Relaxed structures: P4/mbm KAlF4(001) on Fd-3m ZnAl2S4(100)

2 cells of KAlF4(001) on 1 of ZnAl2S4(100), with [1-10] along [011]; the film is strained by +0.2% and +0.2% in the plane and +0.1% along its normal. The learned potential PET-MAD placed the film on the substrate, for up to three pairs of terminations. DFT then relaxed up to 6 Å on each side of the interface, with the rest of the substrate held and the rest of the film rigid, and the same atoms of each slab alone.

The interface (28 Al, 48 F, 12 K, 32 S and 8 Zn atoms), relaxed in r2SCAN+rVV10:
128
Lattice="7.0583 0 0 0 7.0583 0 0 0 53.76" pbc="T T F"
S 6.508 1.681 6.806
S 4.134 5.443 7.246
Al 5.408 0.062 7.683
Zn 6.99 2.797 8.661
S 1.976 0.064 9.5
Al 3.59 5.366 9.505
S 1.865 3.522 9.749
S 5.212 0.098 9.934
S 5.11 3.474 9.894
Al 3.441 1.74 10.096
Zn 0.277 0.055 11.037
S 3.499 5.2 12.111
Al 1.733 3.616 12.268
Al 5.269 3.596 12.273
S 0.013 1.943 12.374
S 3.484 1.966 12.351
S 7.054 5.215 12.357
Zn 3.529 0 13.529
S 1.635 3.529 14.685
S 5.423 3.529 14.685
Al 0 1.765 14.776
Al 0 5.294 14.776
S 1.635 0 14.868
S 5.423 0 14.868
Zn 3.529 3.529 16.024
S 0 1.635 17.18
S 0 5.423 17.18
Al 1.765 0 17.272
Al 5.294 0 17.272
S 3.529 1.635 17.364
S 3.529 5.423 17.364
Zn 0 3.529 18.52
S 1.894 0 19.676
S 5.164 0 19.676
Al 3.529 1.765 19.767
Al 3.529 5.294 19.767
S 1.894 3.529 19.859
S 5.164 3.529 19.859
Zn 0 0 21.015
S 3.539 1.939 22.179
S 7.026 1.954 22.211
S 3.525 5.205 22.201
Al 1.743 3.587 22.285
Al 5.271 3.605 22.282
S 7.035 5.194 22.439
Zn 3.771 0.051 23.512
Al 6.979 1.731 24.467
S 1.668 0.075 24.668
S 1.587 3.466 24.685
S 5.398 3.504 24.799
S 5.49 0.065 25.021
Al 0.028 5.353 25.046
Zn 3.473 2.709 25.872
Al 1.844 0.018 26.938
S 0.466 5.472 27.323
S 3.118 1.551 27.727
K 5.583 0.311 29.875
K 2.039 3.84 29.92
F 0.132 2.205 30.529
F 4.03 2.278 30.547
F 0.5 5.825 30.534
F 3.639 5.774 30.518
F 2.075 1.837 32.085
F 5.599 5.37 32.061
F 4.25 0.447 32.27
F 6.944 0.444 32.332
Al 0.303 2.204 32.289
Al 3.847 2.213 32.294
F 0.716 3.974 32.253
F 3.418 3.979 32.312
Al 0.311 5.741 32.287
Al 3.829 5.741 32.281
F 5.607 2.614 32.532
F 2.072 6.14 32.529
F 0.482 2.188 34.046
F 3.684 2.15 34.049
F 0.145 5.661 34.042
F 4.012 5.709 34.038
K 2.08 0.398 35.355
K 5.609 0.398 35.355
K 2.08 3.927 35.355
K 5.609 3.927 35.355
F 0.315 2.163 36.652
F 3.847 2.163 36.651
F 0.318 5.693 36.651
F 3.844 5.692 36.652
F 4.27 0.398 38.42
F 6.949 0.399 38.421
F 2.082 1.74 38.418
Al 0.316 2.163 38.42
Al 3.846 2.163 38.42
F 5.611 2.589 38.423
F 0.741 3.927 38.42
F 3.42 3.928 38.421
F 5.611 5.269 38.418
Al 0.317 5.692 38.42
Al 3.846 5.692 38.42
F 2.082 6.118 38.423
F 0.317 2.163 40.188
F 3.844 2.162 40.189
F 0.315 5.691 40.189
F 3.846 5.692 40.188
K 2.08 0.398 41.485
K 5.609 0.398 41.486
K 2.08 3.927 41.486
K 5.609 3.927 41.485
F 0.309 2.169 42.794
F 3.84 2.166 42.794
F 0.311 5.695 42.794
F 3.838 5.698 42.794
F 4.234 0.402 44.557
F 6.97 0.401 44.552
F 2.075 1.748 44.562
Al 0.31 2.166 44.564
Al 3.839 2.167 44.564
F 5.604 2.583 44.565
F 0.705 3.931 44.557
F 3.441 3.93 44.552
F 5.604 5.277 44.562
Al 0.31 5.696 44.564
Al 3.839 5.695 44.564
F 2.075 6.112 44.565
F 0.31 2.164 46.336
F 3.84 2.167 46.336
F 0.311 5.696 46.336
F 3.839 5.693 46.336
K 2.075 0.401 46.984
K 5.605 3.93 46.984

The strained slab of P4/mbm KAlF4(001) alone (12 Al, 48 F and 12 K atoms), relaxed in r2SCAN+rVV10:
72
Lattice="7.0583 0 0 0 7.0583 0 0 0 30.24" pbc="T T F"
K 5.609 0.427 6.578
K 2.08 3.956 6.577
F 0.404 2.111 7.212
F 3.756 2.111 7.212
F 0.228 5.641 7.213
F 3.932 5.642 7.212
F 5.609 2.52 8.882
F 2.08 6.05 8.886
F 4.265 0.367 8.985
F 6.953 0.367 8.982
Al 0.318 2.132 8.978
Al 3.842 2.132 8.978
F 0.736 3.897 8.982
F 3.423 3.896 8.98
Al 0.313 5.661 8.978
Al 3.847 5.661 8.977
F 2.08 1.73 9.107
F 5.609 5.258 9.103
F 0.233 2.155 10.745
F 3.925 2.156 10.745
F 0.394 5.684 10.745
F 3.764 5.683 10.745
K 2.082 0.387 12.051
K 5.611 0.387 12.051
K 2.082 3.916 12.051
K 5.611 3.916 12.051
F 0.317 2.152 13.348
F 3.849 2.153 13.348
F 0.319 5.682 13.348
F 3.846 5.682 13.348
F 4.271 0.387 15.116
F 6.95 0.388 15.117
F 2.083 1.729 15.114
Al 0.318 2.152 15.116
Al 3.848 2.153 15.116
F 5.613 2.578 15.119
F 0.742 3.917 15.116
F 3.421 3.917 15.117
F 5.612 5.258 15.114
Al 0.319 5.682 15.116
Al 3.847 5.681 15.116
F 2.083 6.107 15.119
F 0.319 2.152 16.885
F 3.846 2.151 16.885
F 0.317 5.681 16.885
F 3.848 5.681 16.885
K 2.082 0.387 18.182
K 5.611 0.387 18.182
K 2.082 3.916 18.182
K 5.611 3.916 18.182
F 0.31 2.158 19.49
F 3.842 2.155 19.49
F 0.313 5.685 19.49
F 3.839 5.687 19.49
F 6.972 0.39 21.248
F 3.443 3.919 21.248
F 4.236 0.391 21.253
F 2.077 1.737 21.259
Al 0.312 2.155 21.26
Al 3.841 2.156 21.26
F 5.605 2.572 21.261
F 0.707 3.92 21.253
F 5.606 5.266 21.259
Al 0.312 5.685 21.26
Al 3.841 5.684 21.26
F 2.076 6.101 21.261
F 0.312 2.153 23.032
F 3.841 2.157 23.032
F 0.312 5.686 23.032
F 3.841 5.682 23.032
K 2.077 0.39 23.68
K 5.606 3.919 23.68
